Relaxed surfaces of NbTlI3Br2Cl (P1)

Miller indices refer to the conventional cell with roughly a = 7.4 Å, b = 7.3 Å, c = 7.4 Å, alpha = 60.5°, beta = 62.5°, gamma = 60.5°. A slab's termination, or an adsorbate's site, needn't be the most stable one. Unless it was free, the lattice is the bulk crystal's, which may come from another functional.

A (102) slab (8 Br, 4 Cl, 12 I, 4 Nb and 4 Tl atoms), relaxed in r2SCAN+rVV10 with the first 16 atoms held:
32
Lattice="7.2652 0 0 -3.3703 12.8563 0 0 0 29.402" pbc="T T F"
I 0.015 0.302 12.678
Cl 5.199 7.474 12.756
Nb 3.823 5.567 13.03
I 1.533 7.055 13.101
I 2.438 3.177 13.201
Br 5.956 4.186 13.257
Tl 3.453 9.949 13.317
Br 0.302 10.943 13.613
I 3.866 5.866 15.789
Cl 5.155 0.182 15.867
Nb 0.409 11.131 16.141
I -1.881 12.619 16.213
I -0.976 8.742 16.312
Tl 3.41 2.657 16.428
Br 2.541 9.75 16.369
Br 0.258 3.651 16.724
Br -3.274 12.603 7.43
Cl 1.494 1.91 9.738
I 5.123 1.531 9.844
Nb -3.169 12.778 9.878
I 2.548 10.477 10.121
Br -1.118 11.464 10.22
Tl -0.387 4.252 10.331
Br 3.734 5.36 10.499
Cl 1.54 5.916 18.847
I 0.475 11.372 18.927
Nb 0.313 3.856 19.285
I 5.182 5.288 19.28
Br 2.487 2.579 19.434
Tl -0.363 8.109 19.446
I 6.198 1.545 19.477
I 0.497 4.338 21.958

A (100) slab (6 Br, 3 Cl, 9 I, 3 Nb and 3 Tl atoms), relaxed in r2SCAN+rVV10 with the first 8 atoms held:
24
Lattice="7.3254 0 0 -3.4293 6.4049 0 0 0 31.1881" pbc="T T F"
I 0.884 3.239 13.584
Tl 3.289 5.629 13.946
Br -0.966 6.238 14.571
Br 4.794 2.859 14.983
Nb -0.479 4.08 15.84
I 1.774 5.335 16.867
I 0.312 1.905 17.293
Cl -1.811 4.928 17.604
I -1.67 5.712 7.369
Tl 3.945 2.602 8.131
Br -0.079 2.346 8.349
Br 2.149 5.432 8.606
Nb 0.305 0.166 9.602
I 2.568 1.188 10.771
I 4.818 4.271 11.005
Cl 6.287 0.969 11.326
I 3.757 1.074 19.773
Br 1.51 3.757 20.451
Br 0.222 0.252 20.617
Tl -1.679 3.736 20.674
Nb 1.952 1.667 21.855
I -0.526 5.919 23.206
Cl 0.203 2.21 23.295
I 3.695 3.236 23.325

A (010) slab (6 Br, 3 Cl, 9 I, 3 Nb and 3 Tl atoms), relaxed in r2SCAN+rVV10 with the first 8 atoms held:
24
Lattice="7.4968 0 0 -3.256 6.6986 0 0 0 30.4824" pbc="T T F"
I -1.032 3.666 13.177
I 2.658 3.858 13.832
Tl 6.952 0.295 13.889
I 3.66 0.32 14.779
Nb 0.415 4.323 15.4
Cl 0.447 2.09 16.188
Br -1.695 4.689 16.761
Br 2.005 4.911 17.306
I 2.219 5.233 7.65
I -1.562 6.252 7.663
I -0.923 2.356 8.167
Tl 3.271 2.226 8.935
Nb 3.829 6.615 9.416
Cl 4.321 4.62 10.543
Br 5.087 0.317 10.953
Br 1.143 1.115 11.063
I 2.62 1.298 19.022
I 6.228 1.596 19.591
Tl -0.009 4.689 19.854
I 4.104 4.767 20.433
Nb 4.065 2.125 21.325
Cl 0.873 6.606 22.129
Br 1.87 2.562 22.378
Br 5.609 2.795 23.126

A (101) slab (6 Br, 3 Cl, 9 I, 3 Nb and 3 Tl atoms), relaxed in r2SCAN+rVV10 with the first 10 atoms held:
24
Lattice="7.2652 0 0 0.0437 7.928 0 0 0 29.9256" pbc="T T F"
Br 3.716 4.721 12.435
I 0.059 7.124 12.445
I 2.438 1.636 14.054
Br 5.956 2.542 14.502
Nb 3.823 3.901 14.834
Cl 5.199 5.763 15.331
I 1.533 5.242 15.484
Tl 3.453 7.819 16.819
Br 0.258 0.689 17.481
I 3.866 3.093 17.49
Br 7.262 0.734 7.336
I 5.897 5.635 9.02
Br 2.19 6.502 9.516
Nb 0.157 7.901 9.653
Cl 1.433 1.834 10.277
I 5.061 1.336 10.363
Tl 6.901 3.926 11.652
I 6.246 5.534 19.05
Br 2.479 6.487 19.593
Nb 0.371 7.83 19.843
I 5.214 1.101 20.493
Cl 1.568 1.842 20.454
Tl 6.867 3.839 21.674
I 0.438 6.953 22.564
